Relaxed surfaces of YZn11 (I41/amd)

Miller indices refer to the conventional cell with roughly a = 10.5 Å, c = 6.8 Å. A slab's termination, or an adsorbate's site, needn't be the most stable one. Unless it was free, the lattice is the bulk crystal's, which may come from another functional.

A (110) slab with Zn58 beyond the crystal's formula (Y4Zn102), relaxed in r2SCAN:
106
Lattice="6.7065 0 0 0 14.7522 0 0 0 32.5107" pbc="T T F"
Zn 1.537 8.385 8.603
Zn 3.482 10.066 8.592
Zn 6.293 6.667 8.881
Zn 5.437 11.78 8.878
Zn 6.671 4.02 8.98
Zn 4.326 4.914 9.01
Zn 2.006 5.85 8.97
Zn 3.015 12.596 8.951
Zn 0.697 13.537 8.995
Zn 5.069 14.444 8.978
Zn 5.861 9.224 9.059
Zn 3.906 7.544 9.191
Zn 1.115 10.905 9.182
Zn 0.372 1.379 9.305
Zn 4.657 2.325 9.31
Zn 2.734 0.456 9.687
Zn 2.291 3.242 9.733
Zn 4.331 13.014 11.032
Zn 0.696 5.437 11.058
Zn 2.271 7.838 11.271
Zn 2.733 10.579 11.274
Zn 5.589 0.613 11.425
Zn 6.175 3.082 11.417
Zn 4.654 8.622 11.593
Zn 0.354 9.798 11.577
Zn 1.313 1.22 11.854
Zn 3.75 2.494 11.887
Zn 0.067 7.461 12.538
Zn 4.951 10.975 12.504
Zn 3.416 0.08 12.624
Zn 1.625 3.618 12.646
Zn 2.88 12.319 13.148
Zn 6.168 4.925 13.21
Zn 2.147 6.128 13.175
Zn 5.563 13.505 13.191
Zn 4.541 6.893 13.618
Zn 0.49 11.535 13.572
Zn 1.216 14.215 13.734
Zn 3.806 4.237 13.789
Y 2.508 9.216 14.274
Y 5.875 1.849 14.393
Zn 5.855 9.204 14.377
Zn 2.519 1.859 14.483
Zn 4.537 11.581 15.025
Zn 1.169 4.257 15.114
Zn 0.489 6.851 15.064
Zn 3.865 14.189 15.083
Zn 2.889 6.154 15.636
Zn 2.139 12.295 15.612
Zn 5.495 4.947 15.686
Zn 6.245 13.482 15.661
Zn 0.022 11.015 16.164
Zn 1.677 0 16.255
Zn 3.331 3.737 16.346
Zn 5.03 7.376 16.255
Zn 3.814 1.27 16.849
Zn 4.565 9.805 16.824
Zn 1.214 2.457 16.899
Zn 0.464 8.598 16.875
Zn 6.195 0.563 17.428
Zn 2.864 7.901 17.447
Zn 2.184 10.496 17.397
Zn 5.523 3.171 17.485
Zn 0.834 12.893 18.027
Zn 4.205 5.548 18.134
Y 4.185 12.903 18.117
Y 0.845 5.536 18.236
Zn 6.254 10.515 18.722
Zn 2.137 0.538 18.777
Zn 2.863 3.218 18.938
Zn 5.519 7.859 18.893
Zn 4.497 1.247 19.32
Zn 1.207 8.624 19.336
Zn 3.892 9.828 19.301
Zn 0.473 2.433 19.363
Zn 1.728 11.134 19.864
Zn 6.644 14.672 19.886
Zn 5.109 3.777 20.007
Zn 3.286 7.291 19.973
Zn 6.31 12.258 20.624
Zn 2.04 13.532 20.657
Zn 3 4.954 20.934
Zn 5.406 6.13 20.918
Zn 3.884 11.67 21.094
Zn 4.471 14.139 21.086
Zn 0.621 4.173 21.236
Zn 1.082 6.914 21.239
Zn 5.729 1.738 21.478
Zn 2.657 9.315 21.453
Zn 1.062 11.51 22.777
Zn 0.619 14.297 22.823
Zn 5.403 12.427 23.2
Zn 2.981 13.373 23.206
Zn 2.238 3.847 23.328
Zn 6.154 7.208 23.32
Zn 4.991 0.308 23.533
Zn 2.656 1.215 23.515
Zn 4.198 5.529 23.452
Zn 1.348 8.902 23.541
Zn 5.734 9.838 23.5
Zn 3.389 10.732 23.53
Zn 0.338 2.156 23.56
Zn 4.622 2.972 23.633
Zn 3.767 8.085 23.63
Zn 6.578 4.686 23.919
Zn 1.816 6.367 23.908

A (110) slab with Zn56 beyond the crystal's formula (Y4Zn100), relaxed in r2SCAN:
104
Lattice="6.7065 0 0 0 14.7522 0 0 0 32.5107" pbc="T T F"
Zn 3.515 10.556 8.558
Zn 5.435 12.214 8.665
Zn 3.022 13.081 8.654
Zn 0.631 13.91 8.817
Zn 4.946 14.729 8.934
Zn 1.605 8.949 9.028
Zn 5.882 9.754 8.992
Zn 1.142 11.42 9.075
Zn 2.574 0.861 9.16
Zn 0.185 1.57 9.339
Zn 3.969 8.063 9.317
Zn 4.48 2.533 9.465
Zn 2.832 5.786 9.568
Zn 5.245 5.181 9.728
Zn 2.096 3.309 10.033
Zn 6.376 7.511 9.974
Zn 0.781 5.431 10.87
Zn 4.268 13.048 10.941
Zn 6.196 3.166 11.242
Zn 2.766 10.556 11.223
Zn 2.255 7.875 11.317
Zn 5.61 0.606 11.446
Zn 0.389 9.814 11.64
Zn 1.341 1.248 11.806
Zn 4.647 8.638 11.819
Zn 3.791 2.511 12.023
Zn 4.975 11.042 12.451
Zn 3.432 0.094 12.65
Zn 1.607 3.657 12.643
Zn 0.079 7.411 12.592
Zn 6.151 4.894 13.142
Zn 2.179 6.133 13.138
Zn 2.877 12.33 13.099
Zn 5.53 13.501 13.183
Zn 0.499 11.562 13.571
Zn 4.56 6.854 13.72
Zn 1.199 14.239 13.671
Zn 3.792 4.253 13.857
Y 2.511 9.233 14.335
Zn 5.831 9.212 14.346
Y 5.87 1.84 14.387
Zn 2.528 1.872 14.475
Zn 4.541 11.603 15.002
Zn 1.172 4.25 15.089
Zn 0.49 6.83 15.063
Zn 3.88 14.196 15.111
Zn 2.155 12.298 15.605
Zn 6.264 13.478 15.644
Zn 5.504 4.927 15.697
Zn 2.881 6.156 15.651
Zn 0.039 10.999 16.113
Zn 1.677 0 16.255
Zn 5.03 7.376 16.255
Zn 3.314 3.753 16.397
Zn 4.556 9.826 16.813
Zn 3.796 1.274 16.867
Zn 1.198 2.454 16.906
Zn 0.472 8.597 16.86
Zn 6.179 0.556 17.4
Zn 2.864 7.922 17.448
Zn 2.181 10.502 17.422
Zn 5.518 3.149 17.508
Zn 0.825 12.88 18.035
Y 4.189 12.912 18.124
Y 0.842 5.519 18.176
Zn 4.229 5.54 18.164
Zn 6.268 10.499 18.653
Zn 2.154 0.513 18.839
Zn 5.5 7.899 18.79
Zn 2.854 3.19 18.939
Zn 4.53 1.252 19.327
Zn 0.477 2.422 19.412
Zn 1.174 8.62 19.373
Zn 3.909 9.859 19.369
Zn 3.274 7.341 19.918
Zn 1.746 11.095 19.868
Zn 6.628 14.659 19.861
Zn 5.084 3.71 20.06
Zn 6.268 12.241 20.487
Zn 5.413 6.114 20.691
Zn 2.012 13.504 20.705
Zn 2.964 4.938 20.871
Zn 4.45 14.146 21.065
Zn 1.099 6.877 21.194
Zn 0.587 4.197 21.288
Zn 3.863 11.586 21.269
Zn 5.792 1.704 21.569
Zn 2.572 9.321 21.64
Zn 3.683 7.241 22.537
Zn 1.257 11.443 22.478
Zn 4.815 9.571 22.783
Zn 0.522 8.967 22.943
Zn 5.579 12.219 23.046
Zn 6.091 6.689 23.193
Zn 3.169 13.182 23.172
Zn 2.211 3.332 23.436
Zn 0.78 13.891 23.351
Zn 4.178 4.999 23.518
Zn 1.748 5.803 23.483
Zn 5.113 0.023 23.577
Zn 2.723 0.842 23.694
Zn 4.624 2.538 23.845
Zn 0.331 1.671 23.857
Zn 6.545 4.196 23.952

A (110) slab with Zn60 beyond the crystal's formula (Y4Zn104), relaxed in r2SCAN:
108
Lattice="6.7065 0 0 0 14.7522 0 0 0 32.5107" pbc="T T F"
Zn 6.36 6.353 8.294
Zn 1.543 8.291 8.436
Zn 5.838 9.304 8.46
Zn 3.44 10.027 8.45
Zn 2.047 5.759 8.808
Zn 5.435 11.801 8.781
Zn 0.016 3.893 8.854
Zn 4.367 4.819 8.905
Zn 3.009 12.534 8.95
Zn 0.712 13.503 8.961
Zn 5.081 14.412 8.956
Zn 3.962 7.51 9.105
Zn 1.095 10.832 9.093
Zn 0.39 1.327 9.293
Zn 4.663 2.252 9.301
Zn 2.745 0.388 9.716
Zn 2.312 3.208 9.734
Zn 6.299 7.721 10.341
Zn 0.669 5.467 10.978
Zn 4.324 12.993 11.019
Zn 2.189 7.899 11.136
Zn 2.754 10.635 11.175
Zn 5.595 0.602 11.411
Zn 6.174 3.098 11.361
Zn 0.357 9.916 11.606
Zn 1.314 1.238 11.839
Zn 4.49 8.627 11.812
Zn 3.767 2.487 11.88
Zn 1.65 3.677 12.549
Zn 4.927 10.995 12.526
Zn 3.41 0.081 12.616
Zn 0.137 7.512 12.74
Zn 2.225 6.157 13.092
Zn 2.844 12.32 13.14
Zn 6.196 4.909 13.182
Zn 5.547 13.521 13.185
Zn 0.463 11.553 13.632
Zn 4.586 6.865 13.722
Zn 1.208 14.225 13.729
Zn 3.821 4.235 13.769
Y 2.507 9.218 14.293
Zn 2.512 1.868 14.45
Y 5.876 1.855 14.39
Zn 5.818 9.24 14.407
Zn 4.519 11.603 15.033
Zn 1.196 4.23 15.062
Zn 0.543 6.825 15.132
Zn 3.851 14.199 15.073
Zn 2.917 6.116 15.617
Zn 2.13 12.297 15.632
Zn 5.521 4.937 15.67
Zn 6.235 13.499 15.657
Zn 6.702 11.046 16.2
Zn 1.677 0 16.255
Zn 3.358 3.706 16.311
Zn 5.03 7.376 16.255
Zn 4.539 9.815 16.841
Zn 3.824 1.253 16.854
Zn 1.223 2.455 16.878
Zn 0.436 8.637 16.894
Zn 6.209 0.553 17.438
Zn 2.81 7.927 17.379
Zn 2.157 10.522 17.448
Zn 5.541 3.149 17.478
Zn 4.242 5.512 18.103
Zn 0.841 12.884 18.061
Y 4.183 12.898 18.121
Y 0.847 5.534 18.218
Zn 6.239 10.518 18.741
Zn 2.146 0.527 18.782
Zn 5.474 7.887 18.789
Zn 2.89 3.199 18.879
Zn 4.513 1.232 19.325
Zn 3.864 9.843 19.328
Zn 0.509 2.432 19.371
Zn 1.128 8.595 19.419
Zn 3.217 7.24 19.77
Zn 6.65 14.671 19.895
Zn 5.133 3.757 19.984
Zn 1.704 11.076 19.961
Zn 6.293 12.266 20.631
Zn 5.569 6.125 20.698
Zn 2.039 13.514 20.671
Zn 2.996 4.836 20.904
Zn 3.886 11.655 21.15
Zn 4.465 14.151 21.1
Zn 0.599 4.117 21.335
Zn 1.164 6.853 21.375
Zn 5.736 1.759 21.491
Zn 2.684 9.285 21.533
Zn 3.761 7.031 22.17
Zn 1.041 11.544 22.777
Zn 0.608 14.365 22.794
Zn 5.397 12.5 23.21
Zn 2.963 13.425 23.218
Zn 2.258 3.921 23.418
Zn 6.097 7.243 23.405
Zn 4.978 0.34 23.554
Zn 2.641 1.249 23.55
Zn 0.344 2.218 23.561
Zn 5.693 9.933 23.605
Zn 4.625 2.951 23.729
Zn 1.306 8.993 23.703
Zn 3.338 10.859 23.657
Zn 6.619 4.725 24.061
Zn 4.222 5.448 24.051
Zn 1.811 6.461 24.075
Zn 3.699 8.4 24.217

A (110) slab with Zn10 beyond the crystal's formula (Y2Zn32), relaxed in r2SCAN:
34
Lattice="6.7065 0 0 3.3532 7.3761 0 0 0 25.1346" pbc="T T F"
Zn 5.622 0.653 7.924
Zn 6.114 3.035 7.924
Zn 1.337 1.341 8.192
Zn 3.693 2.347 8.192
Zn 8.372 3.775 8.667
Zn 6.718 7.289 8.667
Zn 6.265 4.951 9.431
Zn 8.825 6.113 9.431
Zn 3.838 4.206 9.942
Zn 4.545 6.858 9.942
Zn 2.515 1.844 10.76
Y 5.868 1.844 10.957
Zn 7.924 4.22 11.291
Zn 7.166 6.844 11.291
Zn 5.484 4.902 11.909
Zn 2.899 6.162 11.909
Zn 1.677 0 12.567
Zn 3.353 3.688 12.567
Zn 3.807 1.214 13.226
Zn 1.223 2.474 13.226
Zn 6.247 0.532 13.844
Zn 5.489 3.156 13.844
Y 7.545 5.532 14.177
Zn 4.192 5.532 14.374
Zn 2.162 0.518 15.192
Zn 2.868 3.17 15.192
Zn 4.588 1.263 15.704
Zn 7.148 2.425 15.704
Zn 6.695 0.087 16.467
Zn 5.041 3.601 16.467
Zn 3.014 5.029 16.942
Zn 5.369 6.035 16.942
Zn 7.299 4.342 17.21
Zn 7.79 6.723 17.21

A (110) slab with Zn40 beyond the crystal's formula (Y4Zn84), relaxed in r2SCAN:
88
Lattice="6.7065 0 0 0 14.7522 0 0 0 28.8226" pbc="T T F"
Zn 6.511 10.184 7.671
Zn 4.325 11.187 7.887
Zn 2.146 9.899 8.165
Zn 1.406 1.53 8.495
Zn 3.813 2.343 8.547
Zn 4.459 8.819 8.585
Zn 6.221 3.166 8.661
Zn 1.899 4.019 8.676
Zn 5.729 0.705 8.768
Zn 3.33 14.623 8.761
Zn 4.255 4.768 9.037
Zn 0.404 8.096 8.966
Zn 6.681 5.552 9.126
Zn 5.332 13.063 9.213
Zn 2.383 6.544 9.309
Zn 2.732 12.188 9.42
Zn 1.02 14.063 9.72
Zn 0.413 11.385 10.061
Zn 4.778 6.988 10.152
Zn 2.511 1.846 10.825
Zn 5.898 9.248 10.956
Y 2.569 9.205 11.093
Zn 1.146 4.245 11.252
Zn 4.6 11.534 11.26
Zn 3.893 14.097 11.29
Zn 0.582 6.869 11.404
Zn 5.477 4.972 11.715
Zn 6.28 13.45 11.842
Zn 2.955 6.161 11.92
Zn 2.189 12.214 11.977
Zn 3.352 3.757 12.431
Zn 1.712 14.676 12.424
Zn 5.087 7.358 12.727
Zn 0.024 11.065 12.686
Zn 3.896 1.245 12.988
Zn 1.238 2.433 13.039
Zn 0.489 8.583 13.337
Zn 4.585 9.862 13.304
Zn 5.566 3.182 13.52
Zn 6.255 0.53 13.622
Zn 2.91 7.896 13.894
Zn 2.185 10.518 13.932
Y 0.838 5.532 14.411
Zn 4.142 5.532 14.411
Zn 0.937 12.908 14.411
Y 4.282 12.908 14.411
Zn 2.185 0.546 14.89
Zn 2.91 3.168 14.929
Zn 6.255 10.534 15.2
Zn 5.566 7.882 15.302
Zn 4.585 1.202 15.518
Zn 0.489 2.481 15.485
Zn 1.238 8.631 15.784
Zn 3.896 9.819 15.835
Zn 0.024 0 16.137
Zn 5.087 3.706 16.096
Zn 3.352 7.307 16.391
Zn 1.712 11.14 16.399
Zn 2.189 13.602 16.845
Zn 2.955 4.903 16.902
Zn 6.28 12.367 16.98
Zn 5.477 6.092 17.107
Zn 0.582 4.195 17.419
Zn 3.893 11.719 17.533
Zn 1.146 6.819 17.57
Zn 4.6 14.283 17.563
Y 2.569 1.859 17.729
Zn 5.898 1.816 17.867
Zn 2.511 9.218 17.997
Zn 4.778 4.076 18.671
Zn 0.413 14.432 18.762
Zn 1.02 11.753 19.102
Zn 2.732 13.628 19.403
Zn 2.383 4.52 19.514
Zn 5.332 12.754 19.609
Zn 6.681 5.513 19.697
Zn 4.255 6.296 19.785
Zn 0.404 2.968 19.857
Zn 1.899 7.045 20.146
Zn 5.729 10.359 20.055
Zn 3.33 11.194 20.061
Zn 4.459 2.245 20.238
Zn 6.221 7.898 20.162
Zn 3.813 8.721 20.276
Zn 1.406 9.534 20.328
Zn 2.146 1.165 20.658
Zn 4.325 14.629 20.936
Zn 6.511 0.88 21.152

A (110) slab with Zn40 beyond the crystal's formula (Y6Zn106), relaxed in r2SCAN:
112
Lattice="8.1025 0 0 2.5516 12.2104 0 0 0 32.5107" pbc="T T F"
Zn 4.374 4.892 7.944
Zn 5.742 2.926 8.18
Zn 2.319 6.191 8.321
Zn 5.663 0.398 8.477
Zn 7.822 1.672 8.51
Zn 8.324 7.488 8.526
Zn 2.344 8.778 8.474
Zn 8.287 10.057 8.625
Zn 10.394 11.337 8.652
Zn 3.642 1.9 8.927
Zn 4.402 7.356 8.892
Zn 1.683 0.416 9.264
Zn 1.571 3.228 9.338
Zn 6.454 5.963 9.346
Zn 6.373 8.774 9.313
Zn 4.167 9.914 9.783
Zn 6.405 11.459 9.791
Zn 7.158 3.6 10.117
Zn 8.926 5.535 10.127
Zn 5.431 1.66 10.85
Y 3.973 4.575 10.88
Zn 2.569 7.516 10.854
Zn 8.114 1.274 11.233
Zn 7.978 7.87 11.246
Zn 2.651 1.782 11.361
Zn 5.329 7.373 11.356
Zn 6.349 9.735 11.847
Zn 4.199 11.631 11.827
Zn 6.926 5.482 11.948
Zn 1.059 3.661 11.963
Zn 3.886 9.179 12.433
Zn 6.662 12.193 12.425
Zn 6.787 2.999 12.638
Zn 9.31 6.153 12.631
Zn 6.525 0.527 13.096
Zn 9.571 8.633 13.091
Zn 4.283 2.445 13.177
Zn 3.701 6.712 13.174
Zn 7.973 10.471 13.739
Zn 2.573 10.9 13.734
Zn 2.673 4.379 13.792
Zn 5.314 4.774 13.788
Zn 5.272 10.68 14.343
Y 1.311 1.505 14.396
Zn 8.048 4.574 14.407
Y 6.677 7.645 14.387
Zn 4.345 0.63 14.989
Zn 3.644 8.525 14.994
Zn 6.399 2.336 15.063
Zn 1.591 6.821 15.056
Zn 3.978 3.095 15.684
Zn 4.012 6.059 15.678
Zn 9.301 9.248 15.662
Zn 9.342 12.119 15.666
Zn 1.97 4.579 16.255
Zn 6.021 4.579 16.255
Zn 3.245 10.684 16.255
Zn 7.297 10.684 16.255
Zn 8.03 3.099 16.833
Zn 8.064 6.063 16.827
Zn 5.252 9.25 16.845
Zn 5.292 12.12 16.848
Zn 5.643 6.822 17.447
Zn 0.296 0.633 17.517
Zn 2.349 2.337 17.454
Zn 7.697 8.527 17.522
Y 5.365 1.513 18.124
Zn 3.994 4.584 18.104
Y 2.628 7.652 18.115
Zn 9.321 10.688 18.168
Zn 6.728 4.383 18.722
Zn 1.266 4.779 18.719
Zn 3.918 10.468 18.776
Zn 6.62 10.897 18.772
Zn 8.341 2.446 19.336
Zn 7.759 6.713 19.334
Zn 2.471 0.525 19.42
Zn 5.517 8.631 19.415
Zn 2.732 3.005 19.879
Zn 5.255 6.158 19.872
Zn 7.932 9.175 20.086
Zn 2.605 12.189 20.078
Zn 2.881 5.497 20.548
Zn 5.116 3.675 20.563
Zn 2.292 9.737 20.684
Zn 8.245 11.633 20.664
Zn 9.391 7.376 21.15
Zn 6.713 1.785 21.155
Zn 4.063 1.288 21.265
Zn 3.928 7.884 21.277
Y 8.068 4.583 21.631
Zn 1.371 1.641 21.657
Zn 6.611 7.498 21.661
Zn 3.116 3.623 22.383
Zn 4.884 5.558 22.394
Zn 8.188 9.909 22.72
Zn 10.426 11.454 22.727
Zn 5.668 0.384 23.198
Zn 5.588 3.195 23.165
Zn 2.368 5.929 23.173
Zn 2.257 8.742 23.246
Zn 7.64 1.802 23.618
Zn 8.4 7.257 23.584
Zn 4.199 10.032 23.859
Zn 6.306 11.311 23.886
Zn 1.595 0.379 24.036
Zn 3.718 1.67 23.985
Zn 4.22 7.486 24.001
Zn 6.379 8.759 24.034
Zn 1.62 2.966 24.19
Zn 6.299 6.232 24.331
Zn 7.668 4.266 24.566

A (110) slab with Zn42 beyond the crystal's formula (Y6Zn108), relaxed in r2SCAN:
114
Lattice="8.1025 0 0 2.5516 12.2104 0 0 0 32.5107" pbc="T T F"
Zn 3.076 3.805 7.753
Zn 4.915 5.353 7.753
Zn 5.516 2.923 8.096
Zn 2.475 6.235 8.096
Zn 5.583 0.361 8.33
Zn 2.408 8.797 8.33
Zn 8.29 10.041 8.442
Zn 10.355 11.327 8.442
Zn 7.681 1.659 8.508
Zn 8.412 7.499 8.508
Zn 3.519 1.658 8.913
Zn 4.472 7.499 8.913
Zn 1.538 0.29 9.4
Zn 1.443 3.038 9.438
Zn 6.547 6.12 9.438
Zn 6.452 8.868 9.4
Zn 4.134 9.921 9.833
Zn 6.408 11.447 9.833
Zn 7.053 3.659 10.001
Zn 9.041 5.499 10.001
Zn 5.378 1.655 10.791
Zn 2.612 7.503 10.791
Y 3.995 4.579 10.915
Zn 8.093 1.309 11.229
Zn 8 7.849 11.229
Zn 2.635 1.75 11.378
Zn 5.355 7.408 11.378
Zn 1.046 3.679 11.943
Zn 6.944 5.479 11.943
Zn 6.39 9.75 11.901
Zn 4.152 11.618 11.901
Zn 3.899 9.169 12.46
Zn 6.643 12.199 12.46
Zn 6.749 3.009 12.575
Zn 9.344 6.149 12.575
Zn 6.531 0.53 13.079
Zn 9.562 8.628 13.079
Zn 4.272 2.446 13.178
Zn 3.719 6.712 13.178
Zn 2.671 4.384 13.793
Zn 5.32 4.774 13.793
Zn 7.985 10.489 13.765
Zn 2.558 10.879 13.765
Y 1.313 1.508 14.381
Zn 8.047 4.579 14.393
Y 6.678 7.65 14.381
Zn 5.271 10.684 14.357
Zn 4.352 0.645 15.009
Zn 6.406 2.351 15.035
Zn 1.584 6.807 15.035
Zn 3.639 8.513 15.009
Zn 3.984 3.101 15.691
Zn 4.007 6.057 15.691
Zn 9.308 9.241 15.667
Zn 9.337 12.127 15.667
Zn 1.97 4.579 16.255
Zn 6.021 4.579 16.255
Zn 3.245 10.684 16.255
Zn 7.297 10.684 16.255
Zn 8.035 3.101 16.82
Zn 8.058 6.057 16.82
Zn 5.257 9.241 16.844
Zn 5.285 12.127 16.844
Zn 0.3 0.645 17.501
Zn 2.355 2.351 17.475
Zn 5.636 6.807 17.475
Zn 7.69 8.513 17.501
Y 5.364 1.508 18.13
Zn 3.995 4.579 18.117
Y 2.627 7.65 18.13
Zn 9.322 10.684 18.153
Zn 6.722 4.384 18.718
Zn 1.269 4.774 18.718
Zn 3.933 10.489 18.745
Zn 6.609 10.879 18.745
Zn 8.323 2.446 19.333
Zn 7.77 6.712 19.333
Zn 2.48 0.53 19.431
Zn 5.51 8.628 19.431
Zn 2.698 3.009 19.936
Zn 5.293 6.149 19.936
Zn 7.95 9.169 20.05
Zn 2.592 12.199 20.05
Zn 5.097 3.679 20.568
Zn 2.893 5.479 20.568
Zn 2.339 9.75 20.61
Zn 8.203 11.618 20.61
Zn 6.687 1.75 21.132
Zn 9.407 7.408 21.132
Zn 4.042 1.309 21.282
Zn 3.948 7.849 21.282
Y 8.047 4.579 21.596
Zn 1.327 1.655 21.72
Zn 6.664 7.503 21.72
Zn 3.001 3.659 22.51
Zn 4.989 5.499 22.51
Zn 8.186 9.921 22.677
Zn 10.459 11.447 22.677
Zn 5.59 0.29 23.111
Zn 5.495 3.038 23.073
Zn 2.496 6.12 23.073
Zn 2.401 8.868 23.111
Zn 7.57 1.658 23.597
Zn 8.523 7.499 23.597
Zn 3.629 1.659 24.003
Zn 4.361 7.499 24.003
Zn 4.239 10.041 24.069
Zn 6.304 11.327 24.069
Zn 1.531 0.361 24.181
Zn 6.459 8.797 24.181
Zn 1.465 2.923 24.415
Zn 6.526 6.235 24.415
Zn 7.127 3.805 24.757
Zn 8.966 5.353 24.757

A (110) slab with Zn60 beyond the crystal's formula (Y4Zn104), relaxed in r2SCAN:
108
Lattice="6.7065 0 0 0 14.7522 0 0 0 32.5107" pbc="T T F"
Zn 2.897 13.467 8.347
Zn 5.304 12.643 8.425
Zn 0.456 14.275 8.396
Zn 4.772 0.327 8.508
Zn 1.006 11.847 8.622
Zn 2.361 1.103 8.768
Zn 4.757 6.583 8.75
Zn 3.407 11.108 8.83
Zn 2.162 7.078 9.021
Zn 6.661 1.847 9.089
Zn 3.179 4.82 9.183
Zn 5.945 4.484 9.334
Zn 1.499 9.523 9.283
Zn 4.277 2.603 9.431
Zn 3.986 8.779 9.399
Zn 5.811 10.497 9.699
Zn 6.469 7.845 9.977
Zn 1.789 3.114 10.17
Zn 1.049 5.56 10.802
Zn 4.112 12.94 10.806
Zn 5.43 0.522 11.131
Zn 2.871 10.485 11.342
Zn 6.075 3.03 11.457
Zn 2.314 7.952 11.471
Zn 1.149 1.147 11.814
Zn 4.705 8.599 11.938
Zn 0.475 9.807 11.89
Zn 3.677 2.436 11.978
Zn 3.355 0.021 12.515
Zn 5.056 11.085 12.453
Zn 0.084 7.341 12.574
Zn 1.553 3.618 12.683
Zn 6.166 4.912 13.142
Zn 2.881 12.288 13.105
Zn 5.534 13.574 13.066
Zn 2.188 6.101 13.184
Zn 0.48 11.63 13.686
Zn 1.216 14.219 13.701
Zn 3.799 4.212 13.817
Zn 4.561 6.812 13.768
Zn 2.527 1.825 14.447
Y 5.853 1.847 14.429
Y 2.53 9.227 14.382
Zn 5.876 9.223 14.394
Zn 4.55 11.615 14.99
Zn 3.851 14.221 15.026
Zn 1.164 4.236 15.117
Zn 0.493 6.811 15.064
Zn 2.168 12.316 15.606
Zn 6.231 13.535 15.6
Zn 5.487 4.918 15.694
Zn 2.883 6.117 15.695
Zn 0.009 11.084 16.191
Zn 1.677 0 16.255
Zn 3.344 3.668 16.32
Zn 5.03 7.376 16.255
Zn 0.47 8.635 16.816
Zn 4.573 9.834 16.816
Zn 3.829 1.218 16.911
Zn 1.186 2.436 16.904
Zn 2.86 7.941 17.447
Zn 2.189 10.516 17.394
Zn 6.209 0.531 17.484
Zn 5.51 3.137 17.52
Y 0.823 5.525 18.129
Zn 4.183 5.53 18.117
Zn 0.826 12.927 18.063
Y 4.207 12.906 18.082
Zn 5.498 7.94 18.743
Zn 6.26 10.54 18.694
Zn 2.137 0.533 18.809
Zn 2.873 3.122 18.825
Zn 1.166 8.651 19.326
Zn 4.525 1.178 19.445
Zn 0.472 2.464 19.406
Zn 3.894 9.84 19.368
Zn 1.801 11.134 19.828
Zn 3.27 7.411 19.937
Zn 6.704 14.732 19.996
Zn 5.004 3.667 20.058
Zn 6.383 12.316 20.533
Zn 2.878 4.946 20.621
Zn 5.355 6.153 20.572
Zn 2.204 13.605 20.697
Zn 1.039 6.8 21.04
Zn 3.985 11.722 21.053
Zn 0.482 4.267 21.169
Zn 4.63 14.231 21.379
Zn 5.948 1.812 21.705
Zn 2.304 9.192 21.708
Zn 1.564 11.638 22.34
Zn 3.591 6.907 22.533
Zn 4.248 4.255 22.812
Zn 6.074 5.973 23.112
Zn 5.783 12.149 23.079
Zn 1.855 5.229 23.228
Zn 4.115 10.269 23.177
Zn 0.174 9.932 23.328
Zn 3.399 12.905 23.421
Zn 1.192 7.674 23.489
Zn 6.653 3.644 23.68
Zn 0.992 13.649 23.743
Zn 5.303 8.169 23.76
Zn 2.348 2.905 23.888
Zn 5.288 14.426 24.003
Zn 2.897 0.477 24.115
Zn 4.756 2.109 24.086
Zn 0.456 1.285 24.164
